Relaxed surfaces of CRe2 (P63/mmc)

Miller indices refer to the conventional cell with roughly a = 2.8 Å, c = 10.0 Å. A slab's termination, or an adsorbate's site, needn't be the most stable one. Unless it was free, the lattice is the bulk crystal's, which may come from another functional.

A (10-10) slab (10 C and 20 Re atoms), relaxed in r2SCAN+rVV10:
30
Lattice="2.8286 0 0 0 10.0087 0 0 0 26.7681" pbc="T T F"
C 0 2.502 7.437
Re 1.414 1.148 8.173
Re 1.414 3.856 8.173
C 1.414 7.507 8.87
Re 0 6.071 9
Re 0 8.942 9
C 1.414 2.502 9.724
Re 0 1.115 10.555
Re 0 3.889 10.555
Re 1.414 6.095 11.338
Re 1.414 8.918 11.338
C 0 7.507 12.115
C 0 2.502 12.2
Re 1.414 1.102 12.97
Re 1.414 3.902 12.97
Re 0 6.107 13.798
Re 0 8.906 13.798
C 1.414 7.507 14.568
C 1.414 2.502 14.653
Re 0 1.091 15.431
Re 0 3.913 15.431
Re 1.414 6.119 16.213
Re 1.414 8.894 16.213
C 0 7.507 17.045
Re 1.414 1.067 17.768
Re 1.414 3.937 17.768
C 0 2.502 17.899
Re 0 6.153 18.595
Re 0 8.86 18.595
C 1.414 7.507 19.331

A (10-10) slab (10 C and 20 Re atoms), relaxed in r2SCAN+rVV10 with the first 10 atoms held:
30
Lattice="2.8286 0 0 0 10.0087 0 0 0 25.9515" pbc="T T F"
Re 1.414 6.115 11.343
Re 1.414 8.898 11.343
C 0 2.502 12.159
C 0 7.507 12.159
Re 1.414 1.111 12.976
Re 1.414 3.894 12.976
Re 0 6.115 13.792
Re 0 8.898 13.792
C 1.414 2.502 14.609
C 1.414 7.507 14.609
C 0 2.502 7.465
C 0 7.507 7.48
Re 1.414 1.146 8.178
Re 1.414 3.858 8.178
Re 0 6.128 8.8
Re 0 8.885 8.8
C 1.414 2.502 9.73
C 1.414 7.507 9.75
Re 0 1.102 10.564
Re 0 3.902 10.564
Re 0 1.084 15.411
Re 0 3.92 15.411
Re 1.414 6.119 16.256
Re 1.414 8.894 16.256
C 0 7.507 17.096
Re 1.414 1.063 17.764
Re 1.414 3.942 17.764
C 0 2.502 17.856
Re 0 6.122 18.543
Re 0 8.891 18.543

A (20-21) slab (18 C and 36 Re atoms), relaxed in r2SCAN+rVV10:
54
Lattice="2.8286 0 0 1.4143 20.1667 0 0 0 26.0695" pbc="T T F"
C 2.829 2.424 7.444
Re 1.414 0.979 8.014
C 2.829 17.426 8.175
Re 1.415 3.682 8.327
Re 1.415 16.019 8.272
C 2.828 12.307 8.634
Re 1.415 18.846 8.567
Re 1.414 10.935 9.24
Re 1.414 13.652 9.337
Re 2.829 5.801 9.429
C 1.415 7.238 9.385
C 1.415 2.163 9.706
Re 2.83 8.626 9.786
Re 2.829 0.691 10.366
Re 2.829 15.799 10.529
Re 2.829 3.447 10.7
C 1.414 12.087 10.929
Re 2.829 18.578 10.88
C 1.414 17.08 11.479
Re 2.828 10.645 11.583
Re 1.414 5.531 11.77
Re 2.829 13.439 11.798
Re 1.415 8.371 12.11
C 2.829 1.876 12.162
C 2.828 6.827 12.692
Re 1.414 0.396 12.759
Re 1.414 15.508 12.987
Re 1.414 3.171 13.082
Re 1.414 18.283 13.31
C 2.829 11.852 13.378
C 2.829 16.803 13.908
Re 1.414 10.308 13.959
Re 2.828 5.24 14.272
Re 1.415 13.148 14.3
Re 2.829 8.034 14.487
C 1.414 1.599 14.591
C 1.414 6.592 15.141
Re 2.828 0.1 15.189
Re 2.828 15.232 15.37
Re 2.828 2.88 15.54
Re 2.828 17.988 15.704
Re 2.828 10.053 16.283
C 1.414 16.516 16.363
Re 2.828 12.878 16.64
Re 1.415 5.027 16.733
C 1.414 11.441 16.684
Re 1.415 7.744 16.829
C 2.829 6.372 17.436
Re 2.828 20 17.502
Re 1.413 14.997 17.743
Re 1.414 2.66 17.797
C 2.828 1.253 17.894
Re 1.414 17.7 18.055
C 2.828 16.255 18.625

A (10-11) slab (10 C and 20 Re atoms), relaxed in r2SCAN+rVV10:
30
Lattice="2.8286 0 0 1.4143 10.3041 0 0 0 25.2272" pbc="T T F"
C 2.829 2.261 7.406
Re 1.413 6.004 7.507
C 2.828 7.411 7.53
Re 1.414 0.81 7.853
Re 1.415 8.762 8.129
Re 1.415 3.515 8.243
C 1.414 1.798 9.644
Re 2.828 5.523 9.725
Re 2.828 0.276 10.138
Re 2.828 8.252 10.388
Re 2.828 3.031 10.683
C 1.414 6.687 10.818
C 2.829 1.294 12.019
Re 1.414 4.973 12.13
Re 2.829 10.009 12.444
Re 1.414 7.688 12.783
Re 1.414 2.419 13.097
C 2.829 6.098 13.208
C 1.415 0.705 14.41
Re 2.829 4.361 14.544
Re 1.415 9.444 14.84
Re 2.829 7.117 15.089
Re 2.829 1.869 15.502
C 1.414 5.594 15.584
Re 1.414 3.877 16.984
Re 2.828 8.935 17.098
Re 1.415 6.583 17.374
Re 1.415 1.388 17.721
C 1.415 10.285 17.697
C 2.828 5.131 17.822

A (0001) slab (8 C and 16 Re atoms), relaxed in r2SCAN+rVV10:
24
Lattice="2.8286 0 0 0 4.8992 0 0 0 34.5374" pbc="T T F"
C 0 4.783 7.567
Re 1.414 0.887 8.6
Re 0 3.274 8.737
Re 1.414 4.103 10.815
Re 0 1.613 10.912
C 1.414 2.453 12.249
C 0 0.004 12.268
Re 1.414 4.081 13.625
Re 0 1.639 13.673
Re 1.414 0.831 15.88
Re 0 3.268 15.869
C 0 0.007 17.276
C 1.414 2.456 17.262
Re 1.414 0.818 18.668
Re 0 3.281 18.657
Re 0 1.632 20.912
Re 1.414 4.089 20.864
C 0 0.004 22.288
C 1.414 2.454 22.269
Re 1.414 4.063 23.625
Re 0 1.654 23.722
Re 1.414 0.824 25.801
Re 0 3.337 25.937
C 1.414 2.334 26.97
